Relaxed structures from a DFT study of Ni(CH2CHCH2) adsorbed on Al/Ni-terminated NiAl(110)

They can include metastable forms and reference structures, such as a clean host or a free molecule. Learned potentials proposed many of the starting structures, and made any amorphous part.

A slab (Al32C3H5Ni33), relaxed in rev-vdW-DF2 with the first 32 atoms held:
73
Lattice="9.9787 0 0 -3.3262 9.408 0 0 0 22.5" pbc="T T F"
Ni 0 0 6
Al 2.495 0 6
Ni 4.989 0 6
Al 7.484 0 6
Al -0.832 2.352 6
Ni 1.663 2.352 6
Al 4.158 2.352 6
Ni 6.652 2.352 6
Ni -1.663 4.704 6
Al 0.832 4.704 6
Ni 3.326 4.704 6
Al 5.821 4.704 6
Al -2.495 7.056 6
Ni 0 7.056 6
Al 2.495 7.056 6
Ni 4.989 7.056 6
Al 0.832 1.176 8.037
Ni 3.326 1.176 8.037
Al 5.821 1.176 8.037
Ni 8.316 1.176 8.037
Ni 0 3.528 8.037
Al 2.495 3.528 8.037
Ni 4.989 3.528 8.037
Al 7.484 3.528 8.037
Al -0.832 5.88 8.037
Ni 1.663 5.88 8.037
Al 4.158 5.88 8.037
Ni 6.653 5.88 8.037
Ni -1.663 8.232 8.037
Al 0.832 8.232 8.037
Ni 3.326 8.232 8.037
Al 5.821 8.232 8.037
Ni -0.002 0.015 10.033
Al 2.493 0.001 10.045
Al 4.143 2.332 10.031
Ni 1.648 2.35 10.033
Ni 6.646 2.358 10.047
Ni 3.331 4.699 10.046
Al -2.482 7.076 10.031
Ni 0.013 7.06 10.033
Ni 4.994 7.054 10.042
Ni 1.663 9.394 10.034
Al 7.481 0 10.061
Al 9.136 2.36 10.059
Al 0.831 4.707 10.062
Al 5.819 4.706 10.082
Ni 8.306 4.708 10.051
Al 2.505 7.048 10.059
Ni 3.309 1.155 11.97
Ni 8.308 1.184 11.984
Ni -0.012 3.533 11.985
Ni 4.93 3.459 11.981
Ni 1.68 5.883 11.99
Ni 6.692 5.965 11.982
Ni 3.329 8.217 11.989
Ni -1.65 8.255 11.97
Al 0.824 1.182 12.173
Al 5.818 1.163 12.162
Al 2.478 3.523 12.161
Al 7.469 3.535 12.208
Al -0.821 5.889 12.162
Al 4.189 5.861 12.213
Al 0.835 8.229 12.174
Al 5.819 8.252 12.161
Ni 5.92 4.629 13.794
C 5.219 3.634 15.447
C 6.433 5.764 15.426
H 5.235 2.546 15.513
H 4.233 4.098 15.549
H 7.377 6.307 15.474
H 5.53 6.376 15.529
C 6.395 4.378 15.703
H 7.336 3.843 15.867

A slab (Al32C3H5Ni33), relaxed in rev-vdW-DF2 with the first 32 atoms held:
73
Lattice="9.9787 0 0 -3.3262 9.408 0 0 0 22.5" pbc="T T F"
Ni 0 0 6
Al 2.495 0 6
Ni 4.989 0 6
Al 7.484 0 6
Al -0.832 2.352 6
Ni 1.663 2.352 6
Al 4.158 2.352 6
Ni 6.652 2.352 6
Ni -1.663 4.704 6
Al 0.832 4.704 6
Ni 3.326 4.704 6
Al 5.821 4.704 6
Al -2.495 7.056 6
Ni 0 7.056 6
Al 2.495 7.056 6
Ni 4.989 7.056 6
Al 0.832 1.176 8.037
Ni 3.326 1.176 8.037
Al 5.821 1.176 8.037
Ni 8.316 1.176 8.037
Ni 0 3.528 8.037
Al 2.495 3.528 8.037
Ni 4.989 3.528 8.037
Al 7.484 3.528 8.037
Al -0.832 5.88 8.037
Ni 1.663 5.88 8.037
Al 4.158 5.88 8.037
Ni 6.653 5.88 8.037
Ni -1.663 8.232 8.037
Al 0.832 8.232 8.037
Ni 3.326 8.232 8.037
Al 5.821 8.232 8.037
Ni 0.018 0.003 10.018
Al 7.498 0.019 10.027
Ni 1.67 2.337 10.022
Al -0.83 2.353 10.046
Ni 6.651 2.369 10.018
Al 0.817 4.683 10.018
Ni 3.328 4.713 10.046
Ni 8.3 4.706 10.022
Ni 0.01 7.061 10.047
Al 4.16 2.35 10.056
Al 5.808 4.713 10.051
Ni 4.974 7.044 10.06
Al -2.496 7.057 10.056
Al 2.496 7.056 10.141
Al -0.818 9.398 10.051
Ni 1.658 9.389 10.059
Ni 3.335 1.15 11.975
Ni 8.338 1.206 11.975
Ni -0.011 3.51 11.973
Ni 4.987 3.548 11.973
Ni 1.552 5.714 11.988
Ni 6.628 5.878 11.976
Ni -1.639 8.235 11.974
Ni 3.45 8.408 11.998
Al 5.822 1.224 12.149
Al 5.868 8.247 12.148
Al 0.843 1.171 12.164
Al 2.502 3.485 12.157
Al 7.478 3.536 12.164
Al -0.869 5.871 12.158
Al 4.128 5.885 12.267
Al 0.854 8.206 12.27
Ni 2.488 7.035 13.693
H 4.694 6.278 15.322
C 3.611 6.411 15.316
C 1.67 7.927 15.365
H 1.28 8.945 15.398
C 3.06 7.701 15.496
H 3.734 8.564 15.482
H 3.027 5.52 15.573
H 0.955 7.14 15.63

A slab (Al32C3H5Ni33), relaxed in rev-vdW-DF2 with the first 32 atoms held:
73
Lattice="9.9787 0 0 -3.3262 9.408 0 0 0 22.5" pbc="T T F"
Ni 0 0 6
Al 2.495 0 6
Ni 4.989 0 6
Al 7.484 0 6
Al -0.832 2.352 6
Ni 1.663 2.352 6
Al 4.158 2.352 6
Ni 6.652 2.352 6
Ni -1.663 4.704 6
Al 0.832 4.704 6
Ni 3.326 4.704 6
Al 5.821 4.704 6
Al -2.495 7.056 6
Ni 0 7.056 6
Al 2.495 7.056 6
Ni 4.989 7.056 6
Al 0.832 1.176 8.037
Ni 3.326 1.176 8.037
Al 5.821 1.176 8.037
Ni 8.316 1.176 8.037
Ni 0 3.528 8.037
Al 2.495 3.528 8.037
Ni 4.989 3.528 8.037
Al 7.484 3.528 8.037
Al -0.832 5.88 8.037
Ni 1.663 5.88 8.037
Al 4.158 5.88 8.037
Ni 6.653 5.88 8.037
Ni -1.663 8.232 8.037
Al 0.832 8.232 8.037
Ni 3.326 8.232 8.037
Al 5.821 8.232 8.037
Ni 1.661 2.343 10.046
Ni 6.668 2.35 10.022
Al 4.172 2.373 10.019
Ni 3.319 4.718 10.022
Al 5.819 4.702 10.046
Ni 8.318 4.685 10.018
Al 7.47 7.036 10.026
Ni 4.971 7.052 10.018
Ni 1.655 9.403 10.046
Ni 0.016 0.012 10.06
Al 2.494 0 10.14
Al -0.818 2.342 10.052
Al 0.829 4.706 10.056
Ni 0.006 7.075 10.06
Al 2.481 7.066 10.052
Al 4.16 9.407 10.056
Ni 8.34 1.177 11.976
Ni 3.439 1.337 11.989
Ni 0.003 3.506 11.974
Ni 5.001 3.546 11.973
Ni 6.63 5.849 11.974
Ni 1.655 5.905 11.976
Ni -1.787 8.059 11.997
Ni 3.304 8.228 11.974
Al -0.832 5.832 12.148
Al 5.775 8.216 12.148
Al 5.86 1.184 12.158
Al 7.491 3.519 12.164
Al 2.488 3.569 12.158
Al 4.147 5.884 12.164
Al 0.862 1.166 12.269
Al 0.812 8.258 12.27
Ni 2.506 0.017 13.697
C 1.368 0.541 15.34
C 0.058 8.534 15.343
H 0.28 0.619 15.35
H 0.499 7.536 15.355
H -1.97 7.79 15.459
C -1.341 8.686 15.487
H 1.907 1.454 15.618
H 0.734 9.351 15.619

A slab (Al32C3H5Ni33), relaxed in rev-vdW-DF2 with the first 32 atoms held:
73
Lattice="9.9787 0 0 -3.3262 9.408 0 0 0 22.5" pbc="T T F"
Ni 0 0 6
Al 2.495 0 6
Ni 4.989 0 6
Al 7.484 0 6
Al -0.832 2.352 6
Ni 1.663 2.352 6
Al 4.158 2.352 6
Ni 6.652 2.352 6
Ni -1.663 4.704 6
Al 0.832 4.704 6
Ni 3.326 4.704 6
Al 5.821 4.704 6
Al -2.495 7.056 6
Ni 0 7.056 6
Al 2.495 7.056 6
Ni 4.989 7.056 6
Al 0.832 1.176 8.037
Ni 3.326 1.176 8.037
Al 5.821 1.176 8.037
Ni 8.316 1.176 8.037
Ni 0 3.528 8.037
Al 2.495 3.528 8.037
Ni 4.989 3.528 8.037
Al 7.484 3.528 8.037
Al -0.832 5.88 8.037
Ni 1.663 5.88 8.037
Al 4.158 5.88 8.037
Ni 6.653 5.88 8.037
Ni -1.663 8.232 8.037
Al 0.832 8.232 8.037
Ni 3.326 8.232 8.037
Al 5.821 8.232 8.037
Ni -0.003 0.015 10.033
Al 2.493 0.001 10.044
Al 4.143 2.332 10.03
Ni 1.647 2.351 10.033
Ni 6.645 2.358 10.046
Ni 3.331 4.699 10.046
Al -2.482 7.077 10.03
Ni 0.013 7.061 10.033
Ni 4.993 7.055 10.042
Ni 1.663 9.395 10.034
Al 7.481 0.001 10.061
Al 9.136 2.361 10.058
Al 0.83 4.707 10.062
Al 5.818 4.706 10.084
Ni 8.306 4.709 10.052
Al 2.505 7.048 10.059
Ni 3.309 1.155 11.97
Ni 8.308 1.186 11.984
Ni -0.014 3.533 11.986
Ni 4.928 3.455 11.982
Ni 1.68 5.883 11.99
Ni 6.694 5.969 11.982
Ni 3.328 8.218 11.988
Ni -1.65 8.256 11.97
Al 0.823 1.183 12.173
Al 5.818 1.163 12.163
Al 2.476 3.524 12.161
Al 7.466 3.537 12.21
Al -0.82 5.889 12.162
Al 4.189 5.862 12.211
Al 0.835 8.229 12.174
Al 5.818 8.254 12.16
Ni 5.91 4.637 13.792
C 5.212 3.642 15.447
C 6.382 5.796 15.421
H 5.249 2.555 15.521
H 4.215 4.087 15.535
H 5.466 6.39 15.51
H 7.314 6.358 15.472
C 6.369 4.411 15.707
H 7.32 3.897 15.883

A slab (Al32C3H5Ni33), relaxed in rev-vdW-DF2 with the first 32 atoms held:
73
Lattice="9.9787 0 0 -3.3262 9.408 0 0 0 22.5" pbc="T T F"
Ni 0 0 6
Al 2.495 0 6
Ni 4.989 0 6
Al 7.484 0 6
Al -0.832 2.352 6
Ni 1.663 2.352 6
Al 4.158 2.352 6
Ni 6.652 2.352 6
Ni -1.663 4.704 6
Al 0.832 4.704 6
Ni 3.326 4.704 6
Al 5.821 4.704 6
Al -2.495 7.056 6
Ni 0 7.056 6
Al 2.495 7.056 6
Ni 4.989 7.056 6
Al 0.832 1.176 8.037
Ni 3.326 1.176 8.037
Al 5.821 1.176 8.037
Ni 8.316 1.176 8.037
Ni 0 3.528 8.037
Al 2.495 3.528 8.037
Ni 4.989 3.528 8.037
Al 7.484 3.528 8.037
Al -0.832 5.88 8.037
Ni 1.663 5.88 8.037
Al 4.158 5.88 8.037
Ni 6.653 5.88 8.037
Ni -1.663 8.232 8.037
Al 0.832 8.232 8.037
Ni 3.326 8.232 8.037
Al 5.821 8.232 8.037
Al -0.829 2.347 10.049
Al 4.15 2.341 10.043
Ni 6.644 2.358 10.03
Ni -1.66 4.705 10.034
Ni 3.327 4.704 10.039
Al 5.829 4.715 10.043
Ni -0.007 7.061 10.027
Ni -3.324 9.406 10.03
Ni 1.663 9.404 10.034
Al 4.163 9.406 10.049
Al 2.496 0 10.07
Ni 1.675 2.36 10.05
Al 0.833 4.707 10.059
Ni 4.985 7.042 10.051
Al -2.495 7.055 10.07
Al 2.492 7.053 10.06
Ni 5.066 3.474 11.932
Ni 3.342 1.172 11.993
Ni 8.33 1.165 11.976
Ni -0.008 3.52 11.97
Ni 1.65 5.889 11.976
Ni 6.661 5.866 11.992
Ni -1.659 8.229 11.995
Ni 3.331 8.242 11.971
Al 0.837 1.167 12.161
Al 5.845 1.16 12.153
Al 2.466 3.517 12.2
Al 7.507 3.51 12.153
Al -0.83 5.878 12.168
Al 4.158 5.909 12.204
Al 0.833 8.231 12.168
Al 5.831 8.229 12.161
Ni 4.044 4.188 13.865
H 1.782 4.142 15.109
H 3.279 6.312 15.114
C 2.707 3.613 15.353
C 4.101 5.635 15.359
H 2.596 2.555 15.592
H 5.051 6.113 15.604
C 3.84 4.322 15.817
H 4.639 3.77 16.326
